Relaxed structures: CdAlSbSe

Biaxial strain was applied to CdAlSbSe in the (0001) plane. Positive strain is tensile. Indices refer to the conventional cell of the ordered crystal (R3m). The atoms and the rest of the lattice relaxed, so that the only stress is the imposed one.

CdAlSbSe (R3m), -1.2% biaxial strain in the (0001) plane, relaxed in r2SCAN (VASP):
{"group": "R3m", "cell": {"a": 4.301, "c": 21.412}, "sites": [["Al", "3a", 0, 0, 0.4947], ["Cd", "3a", 0, 0, 0.9993], ["Sb", "3a", 0, 0, 0.8698], ["Se", "3a", 0, 0, 0.3815]]}

CdAlSbSe (R3m), -1.2% biaxial strain in the (0001) plane, relaxed in PBEsol (Quantum ESPRESSO):
{"group": "R3m", "cell": {"a": 4.276, "c": 21.256}, "sites": [["Al", "3a", 0, 0, 0.5052], ["Cd", "3a", 0, 0, 0.0003], ["Sb", "3a", 0, 0, 0.1298], ["Se", "3a", 0, 0, 0.6194]]}

CdAlSbSe (R3m), -1.2% biaxial strain in the (0001) plane, relaxed in LDA (GPAW):
{"group": "R3m", "cell": {"a": 4.229, "c": 21.0}, "sites": [["Al", "3a", 0, 0, 0.495], ["Cd", "3a", 0, 0, 0.9998], ["Sb", "3a", 0, 0, 0.8706], ["Se", "3a", 0, 0, 0.38]]}

CdAlSbSe (R3m), -2.4% biaxial strain in the (0001) plane, relaxed in r2SCAN (VASP):
{"group": "R3m", "cell": {"a": 4.248, "c": 21.582}, "sites": [["Al", "3a", 0, 0, 0.5058], ["Cd", "3a", 0, 0, 0.0014], ["Sb", "3a", 0, 0, 0.1296], ["Se", "3a", 0, 0, 0.6179]]}

CdAlSbSe (R3m), -2.4% biaxial strain in the (0001) plane, relaxed in PBEsol (Quantum ESPRESSO):
{"group": "R3m", "cell": {"a": 4.224, "c": 21.435}, "sites": [["Al", "3a", 0, 0, 0.4944], ["Cd", "3a", 0, 0, 0.999], ["Sb", "3a", 0, 0, 0.8708], ["Se", "3a", 0, 0, 0.3812]]}

CdAlSbSe (R3m), -2.4% biaxial strain in the (0001) plane, relaxed in LDA (GPAW):
{"group": "R3m", "cell": {"a": 4.178, "c": 21.18}, "sites": [["Al", "3a", 0, 0, 0.4945], ["Cd", "3a", 0, 0, 0.999], ["Sb", "3a", 0, 0, 0.8712], ["Se", "3a", 0, 0, 0.3806]]}

CdAlSbSe (R3m), -3.6% biaxial strain in the (0001) plane, relaxed in r2SCAN (VASP):
{"group": "R3m", "cell": {"a": 4.196, "c": 21.756}, "sites": [["Al", "3a", 0, 0, 0.5062], ["Cd", "3a", 0, 0, 0.0021], ["Sb", "3a", 0, 0, 0.129], ["Se", "3a", 0, 0, 0.6173]]}

CdAlSbSe (R3m), -3.6% biaxial strain in the (0001) plane, relaxed in PBEsol (Quantum ESPRESSO):
{"group": "R3m", "cell": {"a": 4.172, "c": 21.621}, "sites": [["Al", "3a", 0, 0, 0.4939], ["Cd", "3a", 0, 0, 0.9982], ["Sb", "3a", 0, 0, 0.8714], ["Se", "3a", 0, 0, 0.3818]]}

CdAlSbSe (R3m), -3.6% biaxial strain in the (0001) plane, relaxed in LDA (GPAW):
{"group": "R3m", "cell": {"a": 4.127, "c": 21.365}, "sites": [["Al", "3a", 0, 0, 0.494], ["Cd", "3a", 0, 0, 0.9983], ["Sb", "3a", 0, 0, 0.8719], ["Se", "3a", 0, 0, 0.3812]]}

CdAlSbSe (R3m), -3.6% biaxial strain in the (0001) plane, other dimensions held, relaxed in r2SCAN (VASP):
{"group": "R3m", "cell": {"a": 4.196, "c": 21.248}, "sites": [["Al", "3a", 0, 0, 0.5057], ["Cd", "3a", 0, 0, 0.0013], ["Sb", "3a", 0, 0, 0.1295], ["Se", "3a", 0, 0, 0.6182]]}

CdAlSbSe (R3m), -3.6% biaxial strain in the (0001) plane, other dimensions held, relaxed in PBEsol (Quantum ESPRESSO):
{"group": "R3m", "cell": {"a": 4.172, "c": 21.083}, "sites": [["Al", "3a", 0, 0, 0.4945], ["Cd", "3a", 0, 0, 0.9991], ["Sb", "3a", 0, 0, 0.8708], ["Se", "3a", 0, 0, 0.3809]]}

CdAlSbSe (R3m), -3.6% biaxial strain in the (0001) plane, other dimensions held, relaxed in LDA (GPAW):
{"group": "R3m", "cell": {"a": 4.127, "c": 20.827}, "sites": [["Al", "3a", 0, 0, 0.4946], ["Cd", "3a", 0, 0, 0.9992], ["Sb", "3a", 0, 0, 0.8712], ["Se", "3a", 0, 0, 0.3803]]}
